Relaxed point defects in WN4Si2 (P63/mmc)

Each is one defect in a periodic cell, named by the atoms that it adds and removes. Nearby atoms may have rearranged, and its site needn't be the most stable one. Unless it was free, the lattice is the bulk crystal's, which may come from another functional.

N in place of one Si atom (N73Si35W18, charge -2, atomic moments summing to 0.7 μB), loosely relaxed in r2SCAN+rVV10:
126
Lattice="8.6838 0 0 4.3419 7.5204 0 0 0 19.6825" pbc="T T T"
N 1.466 0.84 1.38
N 4.358 0.842 1.391
N 7.245 0.84 1.378
N 5.805 3.35 1.399
N 2.912 3.352 1.394
N 8.697 3.356 1.38
N 4.357 5.859 1.399
N 7.25 5.857 1.4
N 10.145 5.859 1.391
Si 2.908 1.676 1.906
Si 5.802 1.676 1.913
Si 8.694 1.676 1.877
Si 4.357 4.186 1.914
Si 7.25 4.184 1.919
Si 10.143 4.186 1.906
Si 5.802 6.692 1.919
Si 8.696 6.691 1.913
Si 11.589 6.692 1.914
N 2.909 1.671 3.618
N 5.799 1.671 3.628
N 8.687 1.671 3.583
N 4.364 4.188 3.628
N 7.25 4.182 3.634
N 10.14 4.187 3.618
N 5.801 6.69 3.634
N 8.694 6.688 3.63
N 11.585 6.689 3.628
W 2.901 0.006 4.886
W 5.8 0.003 4.894
W 8.684 0.029 4.887
W 4.354 2.519 4.88
W 7.263 2.488 4.887
W 10.118 2.495 4.861
W 2.913 5.013 4.88
W 5.803 5.018 4.902
W 8.695 5.013 4.887
N 8.694 1.675 6.042
N 2.894 1.69 6.109
N 5.796 1.671 6.146
N 4.359 4.186 6.137
N 10.148 4.164 6.11
N 8.687 6.684 6.136
N 11.584 6.687 6.147
N 7.272 4.161 6.157
N 5.794 6.72 6.157
Si 2.891 1.717 7.83
Si 10.169 4.148 7.832
Si 5.803 1.604 7.908
Si 7.284 4.08 7.896
Si 4.387 4.203 7.873
Si 8.663 6.67 7.882
Si 11.529 6.728 7.909
Si 5.732 6.769 7.895
N 4.266 0.827 8.347
N 10.089 5.785 8.348
N 1.429 0.995 8.38
N 8.812 3.243 8.381
N 5.801 3.318 8.379
N 2.945 3.37 8.354
N 7.209 5.831 8.369
N 4.328 5.87 8.379
N 6.993 0.694 8.574
N 9 1.845 8.863
N 2.875 1.665 11.322
N 5.765 1.67 11.327
N 4.328 4.172 11.317
N 7.225 4.17 11.32
N 10.114 4.168 11.322
N 5.775 6.682 11.32
N 8.67 6.679 11.316
N 11.564 6.667 11.327
N 8.667 1.664 11.403
Si 1.433 0.832 11.799
Si 4.327 0.833 11.779
Si 7.215 0.826 11.76
Si 2.882 3.338 11.782
Si 5.777 3.337 11.782
Si 8.671 3.337 11.799
Si 4.329 5.845 11.782
Si 7.225 5.846 11.779
Si 10.119 5.842 11.779
N 1.449 0.831 13.539
N 4.332 0.834 13.526
N 7.219 0.83 13.523
N 2.887 3.342 13.526
N 5.784 3.345 13.526
N 8.677 3.353 13.539
N 4.338 5.849 13.526
N 7.23 5.849 13.526
N 10.121 5.847 13.526
W 2.892 0 14.782
W 5.782 0.001 14.776
W 8.677 0.004 14.777
W 4.338 2.509 14.776
W 7.231 2.505 14.777
W 10.126 2.509 14.781
W 5.784 5.015 14.778
W 8.679 5.019 14.782
W 11.574 5.016 14.776
N 1.441 0.836 16.033
N 4.337 0.838 16.032
N 7.228 0.835 16.03
N 2.89 3.343 16.03
N 5.783 3.342 16.029
N 8.677 3.343 16.033
N 7.229 5.849 16.033
N 10.127 5.85 16.031
N 4.335 5.851 16.029
Si 1.439 0.834 17.768
Si 4.334 0.834 17.767
Si 7.228 0.834 17.767
Si 2.887 3.341 17.766
Si 5.782 3.341 17.765
Si 8.676 3.341 17.768
Si 4.334 5.848 17.765
Si 7.228 5.847 17.769
Si 10.124 5.848 17.767
N 2.885 1.669 18.24
N 5.78 1.669 18.239
N 8.674 1.668 18.242
N 4.333 4.175 18.239
N 7.226 4.174 18.241
N 10.122 4.175 18.24
N 5.779 6.681 18.241
N 8.674 6.682 18.24
N 11.569 6.681 18.239

N in place of one W atom (N73Si36W17, charge +1), loosely relaxed in r2SCAN+rVV10:
126
Lattice="8.6838 0 0 4.3419 7.5204 0 0 0 19.6825" pbc="T T T"
N 7.247 0.837 1.449
N 8.678 3.383 1.425
N 4.339 5.809 1.374
N 1.423 0.838 1.452
N 4.335 0.847 1.482
N 2.878 3.33 1.471
N 5.795 3.329 1.469
N 7.23 5.866 1.475
N 10.132 5.868 1.481
Si 5.755 6.676 1.838
Si 11.603 6.676 1.842
Si 8.674 1.709 1.947
Si 4.335 4.148 1.922
Si 7.229 4.184 1.939
Si 10.123 4.184 1.939
Si 8.678 6.699 1.94
Si 2.87 1.659 1.952
Si 5.797 1.659 1.953
N 5.619 6.62 3.622
N 11.748 6.623 3.628
N 2.825 1.624 3.699
N 5.834 1.622 3.699
N 8.658 1.842 3.65
N 4.329 4.124 3.668
N 7.21 4.201 3.687
N 10.127 4.196 3.685
N 8.675 6.675 3.681
N 4.337 6.792 4.329
W 4.323 2.454 4.918
W 7.281 2.529 4.928
W 10.063 2.521 4.932
W 2.895 4.996 4.941
W 5.754 4.999 4.938
W 8.671 5.019 4.926
W 7.205 7.461 4.955
W 10.145 7.464 4.957
N 2.853 1.626 6.168
N 5.806 1.623 6.165
N 8.667 1.824 6.182
N 4.328 4.153 6.175
N 7.213 4.186 6.176
N 10.122 4.188 6.176
N 5.922 6.639 6.184
N 11.434 6.64 6.185
N 8.676 6.677 6.171
Si 2.874 1.662 7.92
Si 5.79 1.661 7.917
Si 8.673 1.685 7.892
Si 4.332 4.174 7.926
Si 7.229 4.18 7.936
Si 10.116 4.182 7.937
Si 5.783 6.687 7.899
Si 8.676 6.675 7.944
Si 11.566 6.685 7.896
N 1.429 0.837 8.384
N 4.334 0.836 8.378
N 7.238 0.835 8.382
N 2.885 3.337 8.382
N 5.782 3.336 8.381
N 8.675 3.358 8.422
N 4.336 5.85 8.365
N 7.233 5.848 8.418
N 10.122 5.849 8.422
N 2.895 1.678 11.283
N 5.789 1.678 11.283
N 8.683 1.678 11.285
N 4.342 4.185 11.282
N 7.235 4.185 11.285
N 10.131 4.184 11.285
N 5.789 6.691 11.284
N 8.683 6.692 11.284
N 11.579 6.691 11.284
Si 1.449 0.844 11.775
Si 4.344 0.844 11.777
Si 7.239 0.844 11.775
Si 2.896 3.351 11.777
Si 5.791 3.351 11.777
Si 8.686 3.351 11.775
Si 4.344 5.858 11.776
Si 7.238 5.858 11.776
Si 10.133 5.858 11.775
N 1.453 0.848 13.51
N 4.348 0.848 13.511
N 7.242 0.848 13.51
N 2.901 3.354 13.511
N 5.795 3.354 13.511
N 8.689 3.355 13.511
N 4.348 5.861 13.511
N 7.242 5.861 13.511
N 10.137 5.861 13.51
W 0.008 0.014 14.762
W 2.902 0.014 14.762
W 5.797 0.014 14.762
W 1.455 2.52 14.762
W 4.349 2.52 14.762
W 7.245 2.521 14.762
W 2.902 5.028 14.762
W 5.797 5.027 14.762
W 8.691 5.027 14.762
N 1.453 0.847 16.014
N 4.348 0.847 16.014
N 7.242 0.847 16.014
N 2.9 3.354 16.014
N 5.795 3.354 16.014
N 8.69 3.355 16.015
N 4.348 5.862 16.014
N 7.242 5.862 16.014
N 10.137 5.862 16.014
Si 1.449 0.846 17.746
Si 4.344 0.845 17.746
Si 7.239 0.845 17.746
Si 2.897 3.351 17.746
Si 5.791 3.351 17.746
Si 8.686 3.352 17.749
Si 4.344 5.856 17.746
Si 7.239 5.858 17.745
Si 10.133 5.858 17.745
N 2.895 1.678 18.243
N 5.789 1.678 18.243
N 8.684 1.678 18.243
N 4.342 4.183 18.242
N 7.235 4.186 18.243
N 10.132 4.186 18.244
N 5.789 6.692 18.247
N 8.684 6.692 18.245
N 11.578 6.692 18.246

N in place of one W atom (N73Si36W17, charge -1), loosely relaxed in r2SCAN+rVV10:
126
Lattice="8.6838 0 0 4.3419 7.5204 0 0 0 19.6825" pbc="T T T"
N 4.332 0.827 1.441
N 2.895 3.331 1.447
N 5.778 3.338 1.446
N 4.33 5.847 1.444
N 7.251 5.817 1.374
N 10.117 5.832 1.402
N 1.441 0.807 1.473
N 7.231 0.826 1.481
N 8.685 3.281 1.499
Si 7.235 4.162 1.929
Si 10.126 4.17 1.928
Si 8.674 6.663 1.928
Si 8.684 1.609 2.004
Si 2.885 1.658 1.954
Si 5.774 1.664 1.95
Si 4.333 4.184 1.96
Si 5.8 6.64 1.959
Si 11.558 6.664 1.996
N 5.905 6.575 3.639
N 2.852 1.671 3.677
N 5.742 1.688 3.673
N 4.326 4.236 3.686
N 7.24 4.183 3.655
N 10.127 4.225 3.651
N 8.658 6.688 3.659
N 11.49 6.677 3.679
N 8.66 1.696 3.79
W 5.77 0.007 4.919
N 9.135 0.786 4.92
W 4.298 2.536 4.92
W 7.146 2.552 4.918
W 10.123 2.627 4.917
W 5.829 5.045 4.918
W 8.678 5.032 4.917
W 11.53 5.104 4.918
W 7.182 7.486 4.919
N 8.661 1.696 6.047
N 2.851 1.671 6.16
N 5.743 1.688 6.164
N 4.326 4.237 6.151
N 7.241 4.183 6.182
N 10.126 4.225 6.186
N 5.905 6.574 6.198
N 8.658 6.687 6.177
N 11.491 6.677 6.157
Si 8.684 1.609 7.833
Si 11.558 6.664 7.84
Si 2.885 1.658 7.883
Si 5.774 1.664 7.887
Si 4.333 4.184 7.877
Si 7.235 4.162 7.907
Si 10.127 4.17 7.909
Si 5.801 6.64 7.878
Si 8.674 6.664 7.909
N 8.686 3.281 8.338
N 1.442 0.807 8.364
N 4.332 0.827 8.396
N 7.231 0.826 8.356
N 2.895 3.332 8.39
N 5.779 3.338 8.391
N 4.331 5.848 8.392
N 10.117 5.832 8.434
N 7.251 5.817 8.464
N 2.894 1.662 11.292
N 5.789 1.663 11.293
N 8.684 1.662 11.295
N 4.342 4.169 11.294
N 7.238 4.167 11.294
N 10.13 4.168 11.292
N 5.789 6.677 11.294
N 8.684 6.677 11.296
N 11.578 6.677 11.295
Si 1.449 0.828 11.77
Si 4.344 0.829 11.77
Si 7.239 0.828 11.77
Si 2.897 3.336 11.769
Si 5.791 3.335 11.769
Si 8.686 3.334 11.773
Si 4.344 5.843 11.768
Si 7.239 5.842 11.766
Si 10.133 5.843 11.767
N 1.454 0.832 13.508
N 4.348 0.833 13.508
N 7.242 0.832 13.508
N 2.9 3.339 13.507
N 5.795 3.339 13.507
N 8.69 3.339 13.509
N 4.348 5.846 13.507
N 7.242 5.845 13.507
N 10.137 5.845 13.507
W 1.455 2.505 14.76
W 4.349 2.506 14.76
W 7.244 2.505 14.76
W 2.902 5.012 14.76
W 5.797 5.012 14.76
W 8.691 5.012 14.76
W 4.35 7.519 14.76
W 7.244 7.518 14.76
W 10.138 7.518 14.76
N 1.454 0.832 16.013
N 4.348 0.833 16.013
N 7.242 0.832 16.013
N 2.9 3.339 16.013
N 5.795 3.339 16.013
N 8.69 3.339 16.011
N 4.348 5.846 16.014
N 7.242 5.845 16.014
N 10.137 5.845 16.014
Si 8.686 3.334 17.748
Si 1.449 0.828 17.75
Si 4.344 0.829 17.751
Si 7.239 0.828 17.751
Si 2.897 3.336 17.751
Si 5.791 3.335 17.751
Si 4.344 5.843 17.753
Si 7.239 5.842 17.755
Si 10.133 5.843 17.754
N 2.894 1.662 18.228
N 5.789 1.663 18.228
N 8.684 1.662 18.226
N 4.342 4.169 18.227
N 7.238 4.167 18.227
N 10.13 4.168 18.228
N 5.789 6.677 18.227
N 8.684 6.678 18.225
N 11.578 6.677 18.226

N in place of one W atom (N73Si36W17, charge -3), loosely relaxed in r2SCAN+rVV10:
126
Lattice="8.6838 0 0 4.3419 7.5204 0 0 0 19.6825" pbc="T T T"
N 1.46 0.85 1.426
N 4.354 0.847 1.428
N 7.25 0.852 1.422
N 2.909 3.357 1.433
N 5.801 3.353 1.442
N 8.698 3.366 1.393
N 4.37 5.86 1.416
N 7.267 5.854 1.388
N 10.14 5.857 1.396
Si 11.59 6.69 1.85
Si 2.9 1.679 1.967
Si 5.798 1.678 1.975
Si 8.699 1.692 2.003
Si 4.353 4.188 1.976
Si 7.256 4.189 1.961
Si 10.134 4.183 1.957
Si 5.822 6.695 1.962
Si 8.693 6.691 1.952
N 5.91 6.631 3.638
N 11.519 6.608 3.595
N 2.895 1.674 3.671
N 5.793 1.661 3.679
N 8.674 1.753 3.663
N 4.342 4.203 3.681
N 7.235 4.177 3.678
N 10.118 4.179 3.672
N 8.708 6.675 3.665
N 12.608 6.885 4.395
W 4.335 2.515 4.928
W 7.256 2.483 4.931
W 10.088 2.477 4.928
W 8.673 5.006 4.935
W 5.808 5.053 4.935
W 7.217 7.501 4.923
W 11.525 5.037 4.954
W 10.134 7.5 4.96
N 2.887 1.672 6.178
N 5.793 1.676 6.186
N 8.665 1.723 6.167
N 4.35 4.217 6.177
N 7.229 4.174 6.177
N 10.105 4.164 6.204
N 5.859 6.623 6.176
N 8.671 6.681 6.206
N 11.365 6.564 6.302
Si 8.669 1.66 7.835
Si 5.778 6.679 7.845
Si 2.879 1.665 7.889
Si 5.787 1.665 7.899
Si 4.333 4.191 7.896
Si 7.233 4.18 7.905
Si 10.106 4.181 7.933
Si 8.675 6.668 7.936
Si 11.549 6.671 7.932
N 1.439 0.833 8.406
N 4.334 0.839 8.429
N 7.226 0.839 8.44
N 2.892 3.343 8.42
N 5.778 3.344 8.417
N 4.339 5.848 8.443
N 8.669 3.338 8.452
N 7.228 5.842 8.463
N 10.094 5.828 8.549
N 2.895 1.673 11.301
N 5.788 1.674 11.302
N 8.683 1.672 11.304
N 4.341 4.178 11.302
N 7.235 4.179 11.305
N 10.132 4.176 11.305
N 5.788 6.687 11.304
N 8.681 6.69 11.305
N 11.579 6.687 11.301
Si 10.132 5.852 11.75
Si 1.449 0.839 11.759
Si 4.343 0.84 11.762
Si 7.238 0.839 11.758
Si 2.896 3.345 11.763
Si 5.79 3.345 11.762
Si 8.686 3.345 11.758
Si 4.343 5.852 11.757
Si 7.238 5.853 11.757
N 1.453 0.843 13.503
N 4.347 0.844 13.504
N 7.242 0.843 13.502
N 2.901 3.349 13.504
N 5.795 3.349 13.504
N 8.689 3.349 13.503
N 4.348 5.856 13.501
N 7.242 5.856 13.502
N 10.137 5.856 13.499
W 0.007 0.008 14.754
W 2.901 0.008 14.755
W 5.796 0.007 14.753
W 1.454 2.515 14.756
W 4.349 2.515 14.756
W 7.244 2.515 14.755
W 2.901 5.022 14.753
W 5.796 5.022 14.755
W 8.691 5.022 14.754
N 1.453 0.842 16.008
N 4.348 0.843 16.008
N 7.242 0.842 16.007
N 5.795 3.35 16.008
N 8.69 3.35 16.009
N 2.901 3.35 16.008
N 4.347 5.857 16.007
N 7.242 5.857 16.009
N 10.138 5.857 16.006
Si 1.451 0.84 17.748
Si 4.346 0.84 17.746
Si 7.24 0.841 17.745
Si 2.898 3.347 17.746
Si 5.793 3.346 17.746
Si 4.346 5.853 17.744
Si 7.241 5.854 17.749
Si 10.134 5.854 17.744
Si 8.688 3.347 17.751
N 2.897 1.674 18.213
N 5.791 1.674 18.214
N 8.685 1.673 18.211
N 4.344 4.181 18.213
N 7.237 4.18 18.211
N 10.134 4.182 18.212
N 5.79 6.687 18.212
N 8.687 6.688 18.211
N 11.581 6.688 18.215

N in place of one W atom (N73Si36W17, charge -2, atomic moments summing to 0.8 μB), loosely relaxed in r2SCAN+rVV10:
126
Lattice="8.6838 0 0 4.3419 7.5204 0 0 0 19.6825" pbc="T T T"
N 1.44 0.812 1.448
N 4.331 0.827 1.428
N 2.892 3.33 1.431
N 5.78 3.336 1.429
N 4.332 5.842 1.424
N 7.252 5.818 1.359
N 10.117 5.832 1.387
N 7.231 0.829 1.461
N 8.685 3.283 1.492
Si 7.233 4.165 1.939
Si 10.127 4.173 1.935
Si 8.674 6.662 1.933
Si 8.683 1.606 2.014
Si 2.882 1.657 1.954
Si 5.775 1.663 1.952
Si 4.333 4.181 1.956
Si 5.797 6.645 1.962
Si 11.564 6.666 2.003
N 5.894 6.6 3.628
N 2.844 1.668 3.672
N 5.738 1.689 3.666
N 4.326 4.209 3.672
N 7.228 4.191 3.656
N 10.133 4.236 3.652
N 8.663 6.687 3.659
N 11.511 6.692 3.668
N 8.661 1.694 3.785
W 5.781 0.021 4.918
N 0.457 0.792 4.919
W 4.292 2.521 4.918
W 7.144 2.556 4.919
W 10.122 2.631 4.919
W 8.674 5.033 4.919
W 5.792 5.052 4.919
W 11.57 5.103 4.919
W 7.178 7.481 4.918
N 8.661 1.693 6.051
N 2.845 1.668 6.165
N 5.737 1.689 6.171
N 4.326 4.209 6.165
N 7.228 4.191 6.181
N 10.133 4.236 6.185
N 5.894 6.6 6.209
N 8.663 6.688 6.179
N 11.512 6.693 6.169
Si 8.683 1.606 7.823
Si 11.564 6.666 7.834
Si 2.882 1.657 7.883
Si 5.775 1.663 7.885
Si 4.333 4.181 7.881
Si 7.233 4.165 7.898
Si 10.127 4.173 7.902
Si 5.797 6.645 7.875
Si 8.675 6.662 7.904
N 8.685 3.283 8.344
N 1.44 0.812 8.389
N 4.331 0.827 8.408
N 7.231 0.829 8.376
N 2.892 3.331 8.406
N 5.78 3.336 8.408
N 4.332 5.842 8.413
N 10.117 5.832 8.45
N 7.252 5.818 8.478
N 2.895 1.661 11.3
N 5.789 1.661 11.3
N 8.684 1.661 11.302
N 4.342 4.167 11.301
N 7.238 4.166 11.301
N 10.13 4.167 11.299
N 5.789 6.676 11.3
N 8.685 6.677 11.302
N 11.579 6.676 11.301
Si 1.449 0.827 11.766
Si 4.344 0.827 11.767
Si 7.239 0.827 11.766
Si 2.896 3.334 11.766
Si 5.792 3.334 11.766
Si 8.686 3.333 11.77
Si 4.344 5.842 11.764
Si 7.239 5.841 11.761
Si 10.133 5.842 11.762
N 1.454 0.831 13.507
N 4.348 0.832 13.508
N 7.242 0.831 13.507
N 2.9 3.338 13.507
N 5.795 3.338 13.507
N 8.69 3.338 13.509
N 4.348 5.845 13.506
N 7.242 5.844 13.506
N 10.138 5.844 13.506
W 1.454 2.503 14.76
W 4.349 2.504 14.76
W 7.244 2.503 14.76
W 2.903 5.01 14.76
W 5.796 5.01 14.76
W 8.691 5.011 14.76
W 4.349 7.517 14.76
W 7.244 7.516 14.76
W 10.138 7.517 14.76
N 1.454 0.831 16.013
N 4.348 0.832 16.012
N 7.242 0.831 16.013
N 2.9 3.338 16.013
N 5.795 3.338 16.013
N 8.69 3.338 16.011
N 4.348 5.845 16.014
N 7.242 5.844 16.014
N 10.137 5.844 16.014
Si 1.45 0.827 17.754
Si 4.344 0.827 17.753
Si 7.239 0.827 17.754
Si 2.896 3.334 17.754
Si 5.792 3.334 17.754
Si 8.686 3.333 17.75
Si 4.344 5.842 17.757
Si 7.239 5.841 17.759
Si 10.133 5.842 17.758
N 2.895 1.661 18.221
N 5.789 1.661 18.221
N 8.684 1.661 18.218
N 4.342 4.168 18.219
N 7.238 4.166 18.219
N 10.13 4.167 18.222
N 5.789 6.676 18.22
N 8.685 6.677 18.218
N 11.579 6.676 18.219

Si in place of one N atom (N71Si37W18, charge +1), loosely relaxed in r2SCAN+rVV10:
126
Lattice="8.6838 0 0 4.3419 7.5204 0 0 0 19.6825" pbc="T T T"
N 1.429 0.828 1.479
N 4.326 0.826 1.457
N 7.22 0.827 1.481
N 2.878 3.334 1.479
N 5.773 3.334 1.482
N 8.667 3.332 1.478
N 4.326 5.841 1.483
N 7.222 5.842 1.456
N 10.114 5.842 1.456
Si 2.878 1.657 1.965
Si 5.768 1.657 1.967
Si 8.665 1.66 1.99
Si 4.323 4.167 1.973
Si 7.221 4.172 1.967
Si 10.11 4.171 1.965
Si 5.776 6.674 1.967
Si 8.666 6.674 1.953
Si 11.555 6.674 1.968
N 2.898 1.632 3.698
N 5.739 1.632 3.701
N 8.659 1.656 3.721
N 4.319 4.164 3.712
N 7.225 4.201 3.698
N 10.099 4.199 3.697
N 5.804 6.661 3.699
N 8.662 6.672 3.697
N 11.52 6.66 3.701
W 1.46 2.514 4.951
W 4.315 2.475 4.958
W 7.165 2.521 4.954
W 5.769 5 4.955
W 8.661 5.008 4.954
W 11.54 5.003 4.958
W 4.32 7.447 4.955
W 7.223 7.501 4.954
W 10.095 7.498 4.956
N 2.891 1.645 6.22
N 5.747 1.644 6.22
N 4.319 4.164 6.212
N 7.214 4.194 6.22
N 10.108 4.188 6.22
N 5.792 6.656 6.219
N 8.66 6.67 6.214
N 11.534 6.66 6.22
Si 8.657 1.655 6.533
Si 2.882 1.675 7.935
Si 5.768 1.676 7.937
Si 4.324 4.168 7.932
Si 7.206 4.167 7.934
Si 10.127 4.167 7.935
Si 5.764 6.665 7.935
Si 8.667 6.676 7.936
Si 11.571 6.665 7.937
N 4.327 0.829 8.447
N 2.878 3.335 8.45
N 10.117 5.842 8.449
N 1.404 0.844 8.524
N 7.247 0.843 8.531
N 5.775 3.335 8.45
N 8.669 3.303 8.523
N 4.327 5.842 8.45
N 7.222 5.842 8.455
Si 8.667 1.663 9.135
N 8.676 1.668 11.026
N 2.887 1.673 11.236
N 5.784 1.673 11.236
N 4.335 4.175 11.245
N 7.227 4.173 11.232
N 10.128 4.173 11.235
N 5.779 6.681 11.233
N 8.678 6.683 11.236
N 11.576 6.681 11.236
Si 1.492 0.805 11.742
Si 4.338 0.832 11.722
Si 7.183 0.807 11.743
Si 2.896 3.345 11.738
Si 5.779 3.346 11.738
Si 8.679 3.4 11.741
Si 4.338 5.841 11.738
Si 7.235 5.851 11.72
Si 10.124 5.85 11.721
N 1.416 0.856 13.442
N 7.268 0.857 13.442
N 8.684 3.31 13.441
N 4.343 0.844 13.451
N 2.894 3.346 13.463
N 5.791 3.346 13.463
N 4.343 5.854 13.463
N 7.233 5.851 13.45
N 10.135 5.851 13.451
W 0.003 0.003 14.716
W 2.896 0.007 14.701
W 5.793 0.006 14.701
W 1.451 2.513 14.715
W 4.345 2.511 14.713
W 7.238 2.514 14.716
W 5.793 5.02 14.713
W 8.687 5.018 14.701
W 11.58 5.02 14.713
N 1.45 0.839 15.959
N 4.343 0.834 15.956
N 7.236 0.839 15.959
N 2.895 3.346 15.963
N 5.791 3.346 15.964
N 8.685 3.349 15.958
N 4.343 5.853 15.964
N 7.242 5.856 15.956
N 10.127 5.856 15.956
Si 1.445 0.836 17.707
Si 4.339 0.836 17.706
Si 7.234 0.836 17.707
Si 2.892 3.343 17.71
Si 5.787 3.343 17.71
Si 8.682 3.344 17.707
Si 4.34 5.85 17.71
Si 7.235 5.851 17.706
Si 10.128 5.851 17.706
N 2.891 1.669 18.176
N 5.784 1.67 18.176
N 8.679 1.67 18.173
N 4.337 4.177 18.182
N 7.233 4.178 18.176
N 10.126 4.178 18.176
N 5.786 6.684 18.176
N 8.679 6.684 18.176
N 11.573 6.684 18.176

Si in place of one N atom (N71Si37W18, charge +3), loosely relaxed in r2SCAN+rVV10:
126
Lattice="8.6838 0 0 4.3419 7.5204 0 0 0 19.6825" pbc="T T T"
N 1.452 0.836 1.479
N 4.35 0.831 1.468
N 7.246 0.837 1.477
N 2.899 3.342 1.481
N 5.793 3.341 1.478
N 8.689 3.341 1.479
N 4.346 5.848 1.478
N 7.24 5.847 1.479
N 10.132 5.853 1.463
Si 2.9 1.666 1.941
Si 5.793 1.666 1.935
Si 7.24 4.174 1.949
Si 10.132 4.181 1.938
Si 5.791 6.683 1.948
Si 8.684 6.681 1.944
Si 11.578 6.684 1.931
Si 8.69 1.67 1.963
Si 4.344 4.175 1.95
N 2.931 1.633 3.69
N 5.784 1.663 3.691
N 8.694 1.669 3.715
N 4.349 4.175 3.704
N 7.236 4.163 3.701
N 10.12 4.224 3.687
N 5.786 6.683 3.7
N 8.683 6.679 3.706
N 11.566 6.672 3.687
W 2.899 0.001 4.941
W 1.497 2.538 4.935
W 5.788 5.005 4.948
W 8.691 5.004 4.944
W 12.991 7.494 4.948
W 5.797 0 4.956
W 4.354 2.494 4.954
W 7.215 2.48 4.951
W 11.579 5.018 4.952
N 2.93 1.657 6.197
N 5.79 1.652 6.232
N 4.348 4.176 6.209
N 7.237 4.165 6.201
N 10.137 4.214 6.202
N 5.784 6.681 6.196
N 8.678 6.678 6.194
N 11.562 6.682 6.23
Si 8.875 1.734 6.709
Si 2.892 1.689 7.911
Si 4.324 4.168 7.941
Si 7.18 4.16 7.914
Si 10.136 4.169 7.918
Si 5.742 6.641 7.907
Si 8.653 6.669 7.925
Si 5.757 1.66 7.965
Si 11.55 6.664 7.965
N 1.283 0.904 8.327
N 4.299 0.819 8.433
N 8.656 3.196 8.365
N 2.874 3.333 8.431
N 5.767 3.328 8.445
N 4.317 5.84 8.443
N 7.204 5.836 8.421
N 10.093 5.827 8.435
N 7.198 0.816 8.576
Si 8.59 1.633 9.221
N 8.659 1.661 11.035
N 2.866 1.664 11.224
N 5.766 1.667 11.238
N 4.32 4.169 11.243
N 7.215 4.164 11.222
N 10.108 4.164 11.225
N 5.763 6.68 11.22
N 8.662 6.676 11.231
N 11.56 6.673 11.238
Si 4.32 0.825 11.734
Si 2.88 3.339 11.749
Si 7.221 5.845 11.73
Si 10.107 5.843 11.734
Si 1.487 0.793 11.769
Si 7.15 0.789 11.772
Si 5.762 3.339 11.752
Si 8.664 3.407 11.769
Si 4.322 5.834 11.752
N 4.326 0.839 13.461
N 1.401 0.852 13.458
N 7.256 0.853 13.46
N 2.879 3.339 13.471
N 5.779 3.342 13.474
N 8.67 3.303 13.458
N 4.332 5.85 13.473
N 7.217 5.845 13.458
N 10.121 5.844 13.461
W 2.885 0.002 14.711
W 5.78 0.002 14.71
W 4.332 2.507 14.72
W 7.224 2.51 14.729
W 10.125 2.51 14.727
W 5.781 5.016 14.722
W 8.674 5.015 14.711
W 11.568 5.016 14.72
W 13.016 7.518 14.729
N 1.439 0.834 15.964
N 4.33 0.829 15.96
N 7.222 0.833 15.965
N 2.884 3.342 15.967
N 5.777 3.342 15.968
N 8.672 3.345 15.964
N 4.33 5.848 15.968
N 7.229 5.852 15.96
N 10.114 5.852 15.959
Si 1.434 0.833 17.715
Si 4.328 0.832 17.712
Si 7.222 0.832 17.715
Si 2.881 3.34 17.717
Si 5.775 3.34 17.718
Si 8.67 3.34 17.715
Si 4.328 5.846 17.718
Si 7.223 5.847 17.712
Si 10.116 5.847 17.712
N 2.88 1.666 18.19
N 5.773 1.666 18.191
N 8.668 1.667 18.188
N 4.326 4.173 18.196
N 7.221 4.174 18.19
N 10.115 4.174 18.19
N 5.774 6.68 18.19
N 8.668 6.68 18.189
N 11.562 6.68 18.191
